Relaxed crystal structures

SrNdInO4 (I4mm), relaxed in r2SCAN:
{"group": "I4mm", "cell": {"a": 4.085, "c": 12.57}, "sites": [["Sr", "2a", 0, 0, 0], ["Nd", "2a", 0, 0, 0.2849], ["In", "2a", 0, 0, 0.6401], ["O", "2a", 0, 0, 0.4656], ["O", "2a", 0, 0, 0.8177], ["O", "4b", 0, 0.5, 0.1579]]}

BaNdGaO4 (I4mm), relaxed in r2SCAN:
{"group": "I4mm", "cell": {"a": 3.896, "c": 12.777}, "sites": [["Ba", "2a", 0, 0, 0], ["Nd", "2a", 0, 0, 0.2833], ["Ga", "2a", 0, 0, 0.6454], ["O", "2a", 0, 0, 0.4738], ["O", "2a", 0, 0, 0.8039], ["O", "4b", 0, 0.5, 0.1578]]}

SrNdGaO4 (I4mm), relaxed in BEEF-vdW:
{"group": "I4mm", "cell": {"a": 3.873, "c": 12.612}, "sites": [["Sr", "2a", 0, 0, 0], ["Nd", "2a", 0, 0, 0.2841], ["Ga", "2a", 0, 0, 0.638], ["O", "2a", 0, 0, 0.4729], ["O", "2a", 0, 0, 0.8098], ["O", "4b", 0, 0.5, 0.1523]]}

BaNdAlO4 (I4mm), relaxed in r2SCAN:
{"group": "I4mm", "cell": {"a": 3.82, "c": 12.731}, "sites": [["Ba", "2a", 0, 0, 0], ["Nd", "2a", 0, 0, 0.2834], ["Al", "2a", 0, 0, 0.6475], ["O", "2a", 0, 0, 0.4815], ["O", "2a", 0, 0, 0.8006], ["O", "4b", 0, 0.5, 0.1569]]}
